Relaxed structures: KLaPbF6

In KLaPbF6, every Pb atom was replaced by Ge, Sr, Sn or Ba. Each began in the structure of KLaPbF6, and the atoms and the lattice relaxed within its symmetry.

KLaPbF6 (P3), relaxed in PBEsol:
{"group": "P3", "cell": {"a": 6.497, "c": 3.774}, "sites": [["F", "3d", 0.0625, 0.3702, 0.4624], ["F", "3d", 0.4244, 0.3303, 0.9594], ["K", "1a", 0, 0, 0.9922], ["La", "1c", "2/3", "1/3", 0.46], ["Pb", "1b", "1/3", "2/3", 0.9402]]}

KLaGeF6 (P3), relaxed in r2SCAN:
{"group": "P3", "cell": {"a": 6.577, "c": 3.729}, "sites": [["F", "3d", 0.0897, 0.4345, 0.4565], ["F", "3d", 0.3943, 0.2629, 0.933], ["Ge", "1b", "1/3", "2/3", 0.7553], ["K", "1a", 0, 0, 0.2984], ["La", "1c", "2/3", "1/3", 0.4357]]}

KLaGeF6 (P3), relaxed in HSE06:
{"group": "P3", "cell": {"a": 6.651, "c": 3.755}, "sites": [["F", "3d", 0.0891, 0.4332, 0.4632], ["F", "3d", 0.4024, 0.2677, 0.9428], ["Ge", "1b", "1/3", "2/3", 0.7523], ["K", "1a", 0, 0, 0.2412], ["La", "1c", "2/3", "1/3", 0.4464]]}

KLaSrF6 (P3), relaxed in HSE06:
{"group": "P3", "cell": {"a": 6.498, "c": 3.792}, "sites": [["F", "3d", 0.0688, 0.3787, 0.4578], ["F", "3d", 0.4243, 0.334, 0.9582], ["K", "1a", 0, 0, 0.9952], ["La", "1c", "2/3", "1/3", 0.4591], ["Sr", "1b", "1/3", "2/3", 0.9554]]}

KLaSnF6 (P3), relaxed in r2SCAN:
{"group": "P3", "cell": {"a": 6.544, "c": 3.819}, "sites": [["F", "3d", 0.0695, 0.3744, 0.4876], ["F", "3d", 0.4238, 0.3237, 0.9579], ["K", "1a", 0, 0, 0.0377], ["La", "1c", "2/3", "1/3", 0.4594], ["Sn", "1b", "1/3", "2/3", 0.8242]]}

KLaSnF6 (P3), relaxed in HSE06:
{"group": "P3", "cell": {"a": 6.615, "c": 3.83}, "sites": [["F", "3d", 0.0688, 0.3843, 0.4818], ["F", "3d", 0.422, 0.3154, 0.9552], ["K", "1a", 0, 0, 0.0744], ["La", "1c", "2/3", "1/3", 0.4577], ["Sn", "1b", "1/3", "2/3", 0.8146]]}

KLaBaF6 (P3), relaxed in HSE06:
{"group": "P3", "cell": {"a": 6.673, "c": 3.888}, "sites": [["Ba", "1b", "1/3", "2/3", 0.9407], ["F", "3d", 0.0525, 0.3767, 0.4454], ["F", "3d", 0.4215, 0.317, 0.9487], ["K", "1a", 0, 0, 0.0834], ["La", "1c", "2/3", "1/3", 0.4512]]}

KLaBaF6 (P-6), held on the lattice of KLaPbF6, relaxed in PBEsol:
{"group": "P-6", "cell": {"a": 6.497, "c": 3.774}, "sites": [["Ba", "1d", "1/3", "2/3", 0.5], ["F", "3j", 0.0545, 0.36, 0], ["F", "3k", 0.4235, 0.3235, 0.5], ["K", "1b", 0, 0, 0.5], ["La", "1e", "2/3", "1/3", 0]]}

KLaBaF6 (P-6), held on the lattice of KLaPbF6, relaxed in r2SCAN:
{"group": "P-6", "cell": {"a": 6.517, "c": 3.799}, "sites": [["Ba", "1d", "1/3", "2/3", 0.5], ["F", "3j", 0.0548, 0.3566, 0], ["F", "3k", 0.4238, 0.3234, 0.5], ["K", "1b", 0, 0, 0.5], ["La", "1e", "2/3", "1/3", 0]]}

KLaBaF6 (P-6), held on the lattice of KLaPbF6, relaxed in HSE06:
{"group": "P-6", "cell": {"a": 6.567, "c": 3.829}, "sites": [["Ba", "1d", "1/3", "2/3", 0.5], ["F", "3j", 0.0533, 0.3624, 0], ["F", "3k", 0.4249, 0.3238, 0.5], ["K", "1b", 0, 0, 0.5], ["La", "1e", "2/3", "1/3", 0]]}
